Relaxed structures from a DFT study of these cases:
- bis(2,4-dimethylpentadienyl)ruthenium adsorbed on a full inhibitor layer of acetic acid (bound by AcOH + OH* → C2H3O2* + H2O; 0.7 per nm²) on methylated amorphous SiO2 (a model of SiOCH), with 2.8 Si-CH3 and 1.4 OH per nm²
- the reaction O-H* + Ru(dmpd)2 → O-Ru(dmpd)* + Hdmpd (Ru(dmpd)2 = bis(2,4-dimethylpentadienyl)ruthenium) at a full inhibitor layer of acetic acid (bound by AcOH + OH* → C2H3O2* + H2O; 0.7 per nm²) on methylated amorphous SiO2 (a model of SiOCH), with 2.8 Si-CH3 and 1.4 OH per nm²
- the reaction [C2H3O2]* + Ru(dmpd)2 → dmpd* + [C2H3O2]Ru(dmpd) (Ru(dmpd)2 = bis(2,4-dimethylpentadienyl)ruthenium) at a full inhibitor layer of acetic acid (bound by AcOH + OH* → C2H3O2* + H2O; 0.7 per nm²) on methylated amorphous SiO2 (a model of SiOCH), with 2.8 Si-CH3 and 1.4 OH per nm²

They can include metastable forms and reference structures, such as a clean host or a free molecule. Learned potentials proposed many of the starting structures, and made any amorphous part.

A slab (C11H30O55Si29), relaxed in r2SCAN+rVV10 with the first 34 atoms held:
125
Lattice="12.0481 0 0 -0.1842 12.0409 0 0 0 30" pbc="T T F"
H 6.495 8.504 6
H 1.397 2.37 6.221
H 5.891 4.253 6.189
H 11.44 11.547 6.235
O 0.269 11.591 6.618
O 0.771 2.226 6.933
O 8.161 3.645 7.092
H 10.633 4.226 7.212
Si 6.606 3.958 7.436
Si 6.571 8.685 7.449
Si 0.771 0.764 7.654
O 7.192 10.182 7.744
H 2.94 4.14 7.884
Si 9.444 3.98 8.027
O 5.941 2.668 8.148
O 7.549 7.546 8.092
O 5.076 8.57 8.086
O 2.237 0.405 8.21
O 6.488 5.182 8.481
O 9.145 0.083 8.704
O 11.695 0.874 8.784
O 9.067 5.368 8.81
O 3.884 10.753 8.875
O 9.703 2.679 8.951
Si 7.654 6.183 8.968
Si 7.948 10.878 9.001
Si 3.326 0.06 9.346
Si 10.2 1.178 9.301
Si 4.285 9.267 9.312
O 8.806 9.659 9.647
O 2.968 8.441 9.835
O 6.863 11.426 10.101
O 5.329 9.28 10.562
O 2.308 11.819 10.685
Si 3.023 4.303 9.33
O 3.033 5.898 9.465
O 4.475 1.161 9.662
Si 5.37 2.51 9.67
O 4.385 3.739 9.994
O 1.799 3.622 10.148
O 7.306 6.463 10.516
Si 2.853 7.023 10.579
O 6.545 2.615 10.806
O 10.327 1.091 10.908
Si 9.206 9.478 11.208
O 1.408 6.787 11.28
O 11.73 3.261 11.545
O 10.686 10.032 11.451
O 4.134 7.035 11.588
Si 1.301 3.328 11.662
O 9.025 7.964 11.718
Si 7.096 11.462 11.714
Si 10.476 2.331 11.943
O 9.046 3.148 11.888
Si 4.971 8.403 11.92
Si 7.583 2.406 12.039
Si 7.678 7.09 11.95
Si 2.005 0.301 12.128
O 7.938 0.839 12.081
O 8.174 10.341 12.093
O 1.977 1.937 12.189
O 0.311 11.853 12.344
O 6.412 7.963 12.516
O 1.678 4.582 12.649
Si 1.149 6.132 12.749
O 5.863 11.261 12.74
Si 11.412 10.626 12.765
O 3.983 9.249 12.876
O 8.006 5.959 13.032
O 2.744 11.62 13.246
O 11.687 6.143 13.348
O 0.251 9.384 13.292
O 10.783 1.838 13.445
O 7.06 2.76 13.532
O 1.914 7.194 13.732
H 9.21 3.884 13.8
O 10.335 11.26 13.814
Si 3.353 10.288 13.955
Si 1.119 8.502 14.34
Si 5.968 11.238 14.404
Si 10.334 0.703 14.524
Si 8.484 5.788 14.582
H 7.124 9.123 14.627
H 1.393 2.246 14.733
O 9.122 4.282 14.677
H 8.286 10.429 14.769
O 6.249 0.715 14.928
O 8.803 1.099 14.905
H 3.185 1.809 14.91
Si 7.364 1.89 14.915
Si 11.294 6.501 14.929
O 2.254 9.517 14.875
O 4.53 10.724 14.949
O 9.7 6.818 14.953
C 7.279 10.121 15.038
C 2.223 1.983 15.378
H 6.214 5.489 15.445
O 0.047 7.877 15.377
H 0.341 0.193 15.64
H 6.771 7.153 15.617
C 7.072 6.108 15.711
H 11.406 4.194 15.759
C 11.424 0.549 16.017
H 0.878 5.055 16.016
C 11.837 5.151 16.045
H 7.2 10.063 16.127
H 6.059 3.267 16.427
C 7.056 2.822 16.466
H 10.778 11.728 16.528
C 2.064 1.907 16.703
H 7.78 3.598 16.683
H 7.321 5.93 16.758
C 11.624 1.629 17.035
H 4.14 1.464 17.053
H 9.726 2.604 17.091
H 11.552 5.359 17.079
H 7.055 2.1 17.287
C 0.772 2.154 17.347
C 3.221 1.622 17.618
C 10.392 2.062 17.767
H 9.825 1.203 18.14
H 3.027 0.732 18.224
H 0.803 2.836 18.197
H 3.373 2.451 18.317
H 10.631 2.716 18.606
